Relaxed structures: R-3m Y2C(0001) on I4/mmm NbPd3(112)

12 cells of Y2C(0001) on 5 of NbPd3(112), with [1-210] along [1-31]; the film is strained by +3.8% and −4.8% in the plane and +0.7% along its normal. The learned potential PET-MAD placed the film on the substrate, for up to three pairs of terminations. DFT then relaxed up to 6 Å on each side of the interface, with the rest of the substrate held and the rest of the film rigid, and the same atoms of each slab alone.

The interface (24 C, 30 Nb, 90 Pd and 48 Y atoms), relaxed in r2SCAN+rVV10:
192
Lattice="4.8551 5.5102 0 -14.5653 11.0205 0 0 0 35.84" pbc="T T F"
Pd -2.959 5.511 6.503
Pd 1.896 5.511 6.503
Pd -12.67 11.021 6.503
Pd -7.815 11.021 6.503
Pd -2.959 11.021 6.503
Pd -0.567 1.378 6.566
Pd -5.422 4.139 6.571
Pd -0.567 4.139 6.571
Pd -5.422 6.888 6.566
Pd -0.567 6.888 6.566
Pd -10.277 9.649 6.571
Pd -5.422 9.649 6.571
Pd -10.277 12.398 6.566
Pd -5.422 12.398 6.566
Pd -10.277 15.159 6.571
Nb -2.932 2.757 6.734
Nb 1.923 2.757 6.734
Nb -7.787 8.267 6.734
Nb -2.932 8.267 6.734
Nb -7.787 13.778 6.734
Nb -6.27 5.51 8.733
Nb -1.415 5.51 8.733
Nb 3.44 5.51 8.733
Nb -11.125 11.02 8.733
Nb -6.27 11.02 8.733
Pd 1.03 1.377 8.835
Pd -1.377 2.754 8.82
Pd -3.824 4.133 8.836
Pd 1.031 4.133 8.836
Pd -8.681 6.887 8.835
Pd -3.825 6.887 8.835
Pd 1.03 6.887 8.835
Pd -6.232 8.265 8.82
Pd -1.377 8.265 8.82
Pd -8.679 9.643 8.836
Pd -3.824 9.643 8.836
Pd -8.681 12.397 8.835
Pd -11.087 13.775 8.82
Pd -6.232 13.775 8.82
Pd -8.679 15.153 8.836
Nb 0.165 2.755 11.084
Pd -2.263 4.133 11.084
Pd 2.592 4.133 11.084
Pd -4.69 5.51 11.084
Pd 0.165 5.51 11.084
Pd -7.118 6.888 11.084
Pd -2.263 6.888 11.084
Pd 2.592 6.888 11.084
Nb -9.545 8.265 11.084
Nb -4.69 8.265 11.084
Nb 0.165 8.265 11.084
Pd -11.973 9.643 11.084
Pd -7.118 9.643 11.084
Pd -2.263 9.643 11.084
Pd -14.4 11.02 11.084
Pd -9.545 11.021 11.084
Pd -4.69 11.021 11.084
Pd -11.973 12.398 11.084
Pd -7.118 12.398 11.084
Nb -9.545 13.776 11.084
Pd -3.119 2.756 13.332
Pd 1.733 2.751 13.326
Pd -0.705 4.125 13.345
Nb -3.142 5.506 13.291
Nb 1.712 5.504 13.292
Pd -5.56 6.889 13.348
Pd -0.708 6.894 13.347
Pd -7.977 8.265 13.337
Pd -3.127 8.259 13.343
Pd -10.411 9.632 13.347
Pd -5.553 9.64 13.338
Pd -0.709 9.635 13.344
Nb -12.842 11.019 13.301
Nb -7.995 11.019 13.311
Nb -3.139 11.013 13.299
Pd -5.56 12.401 13.332
Pd -7.977 13.77 13.333
Pd -10.421 15.143 13.329
Pd -0.703 1.381 13.355
Pd -10.412 12.397 13.355
Pd 0.851 1.389 15.598
Pd -3.999 4.114 15.589
Pd 0.847 4.09 15.593
Pd -6.464 5.492 15.587
Pd -1.632 5.51 15.578
Pd 3.218 5.486 15.579
Pd -8.889 6.899 15.571
Pd -3.996 6.884 15.599
Pd 0.863 6.886 15.565
Pd -8.845 9.63 15.619
Pd -4.001 9.622 15.627
Pd -11.311 11 15.58
Pd -6.463 11.025 15.574
Pd -8.855 12.407 15.612
Pd -8.875 15.15 15.554
Nb -1.586 2.745 15.738
Nb -6.403 8.265 15.66
Nb -1.563 8.28 15.712
Nb -11.286 13.757 15.691
Nb -6.413 13.766 15.702
Nb -0.033 5.475 17.602
Nb 4.798 5.535 17.62
Nb -4.936 5.482 17.717
Nb -9.769 11.005 17.738
Nb -4.887 11.044 17.693
Pd -7.342 6.923 17.807
Pd -12.212 9.576 17.845
Pd -2.49 4.212 17.949
Pd -2.367 6.913 17.947
Pd 0.034 8.241 17.908
Pd -7.197 9.656 17.889
Pd -9.804 13.824 17.882
Pd -0.08 2.735 18.011
Pd 2.359 4.122 18.023
Pd 2.389 6.805 18.018
Pd -4.871 8.161 17.951
Pd -9.74 8.304 18.006
Pd -2.467 9.712 18.035
Pd -12.152 12.311 17.961
Pd -7.342 12.345 17.995
Y 1.585 2.467 20.471
Y -2.041 2.894 20.451
Y 3.969 5.193 20.547
Y -3.263 6.103 20.526
Y -6.922 6.574 20.515
Y -0.906 8.88 20.489
Y -4.482 9.329 20.518
Y -8.154 9.792 20.508
Y -11.752 10.286 20.508
Y -5.739 12.566 20.541
Y -9.321 12.996 20.494
Y 0.387 5.689 20.561
C -0.465 1.681 21.928
C 1.983 4.458 21.926
C -1.673 4.895 21.931
C -5.321 5.35 21.915
C 0.739 7.642 21.914
C -2.905 8.107 21.937
C -6.55 8.567 21.922
C -4.108 11.32 21.926
C -7.746 11.785 21.949
C -11.403 12.264 21.929
C -8.957 14.992 21.915
C -10.197 9.018 21.951
Y -0.032 3.668 23.21
Y -3.677 4.129 23.199
Y 2.397 6.454 23.22
Y -1.255 6.894 23.22
Y -4.9 7.348 23.213
Y -8.543 7.812 23.222
Y -2.467 10.108 23.224
Y -6.107 10.561 23.218
Y -9.748 11.032 23.204
Y -13.379 11.492 23.202
Y -7.331 13.781 23.228
Y -10.956 14.239 23.214
Y -0.509 1.723 26.648
Y 1.918 4.478 26.648
Y -1.723 4.938 26.648
Y -5.364 5.397 26.648
Y 0.705 7.693 26.648
Y -2.937 8.152 26.648
Y -6.578 8.611 26.648
Y -10.219 9.07 26.648
Y -4.15 11.366 26.648
Y -7.792 11.825 26.648
Y -11.433 12.284 26.648
Y -9.006 15.04 26.648
C -0.11 3.712 28.037
C -3.752 4.171 28.037
C 2.317 6.467 28.037
C -1.324 6.926 28.037
C -4.966 7.386 28.037
C -8.607 7.845 28.037
C -2.538 10.141 28.037
C -6.179 10.6 28.037
C -9.821 11.059 28.037
C -13.462 11.518 28.037
C -7.393 13.814 28.037
C -11.034 14.273 28.037
Y 1.507 2.487 29.341
Y -2.135 2.946 29.341
Y 3.934 5.242 29.341
Y 0.293 5.701 29.341
Y -3.348 6.161 29.341
Y -6.99 6.62 29.341
Y -0.921 8.916 29.341
Y -4.562 9.375 29.341
Y -8.203 9.834 29.341
Y -11.845 10.293 29.341
Y -5.776 12.589 29.341
Y -9.417 13.048 29.341

The strained slab of R-3m Y2C(0001) alone (24 C and 48 Y atoms), relaxed in r2SCAN+rVV10:
72
Lattice="4.8551 5.5102 0 -14.5653 11.0205 0 0 0 22.4" pbc="T T F"
Y 1.567 2.442 6.878
Y -2.074 2.901 6.878
Y 3.995 5.197 6.878
Y 0.354 5.656 6.878
Y -3.288 6.116 6.878
Y -6.929 6.575 6.878
Y -0.86 8.871 6.878
Y -4.501 9.33 6.878
Y -8.143 9.789 6.878
Y -11.784 10.248 6.878
Y -5.715 12.544 6.878
Y -9.357 13.003 6.878
C -0.437 1.679 8.098
C 1.991 4.434 8.098
C -1.651 4.893 8.098
C -5.292 5.352 8.098
C 0.777 7.648 8.098
C -2.864 8.107 8.098
C -6.506 8.567 8.098
C -10.147 9.026 8.098
C -4.078 11.322 8.098
C -7.719 11.781 8.098
C -11.361 12.24 8.098
C -8.933 14.995 8.098
Y -0.056 3.664 9.548
Y -3.698 4.123 9.548
Y 2.371 6.419 9.548
Y -1.27 6.878 9.548
Y -4.911 7.337 9.548
Y -8.553 7.796 9.548
Y -2.484 10.092 9.548
Y -6.125 10.551 9.548
Y -9.767 11.011 9.548
Y -13.408 11.47 9.548
Y -7.339 13.766 9.548
Y -10.98 14.225 9.548
Y -0.559 1.644 12.886
Y 1.869 4.399 12.886
Y -1.773 4.859 12.886
Y -5.414 5.318 12.886
Y 0.655 7.614 12.886
Y -2.987 8.073 12.886
Y -6.628 8.532 12.886
Y -10.269 8.991 12.886
Y -4.2 11.287 12.886
Y -7.842 11.746 12.886
Y -11.483 12.206 12.886
Y -9.055 14.961 12.886
C -0.16 3.633 14.275
C -3.802 4.092 14.275
C 2.267 6.388 14.275
C -1.374 6.847 14.275
C -5.015 7.307 14.275
C -8.657 7.766 14.275
C -2.588 10.062 14.275
C -6.229 10.521 14.275
C -9.87 10.98 14.275
C -13.512 11.439 14.275
C -7.443 13.735 14.275
C -11.084 14.194 14.275
Y 1.457 2.408 15.579
Y -2.184 2.867 15.579
Y 3.884 5.163 15.579
Y 0.243 5.623 15.579
Y -3.398 6.082 15.579
Y -7.04 6.541 15.579
Y -0.971 8.837 15.579
Y -4.612 9.296 15.579
Y -8.253 9.755 15.579
Y -11.895 10.214 15.579
Y -5.826 12.51 15.579
Y -9.467 12.97 15.579
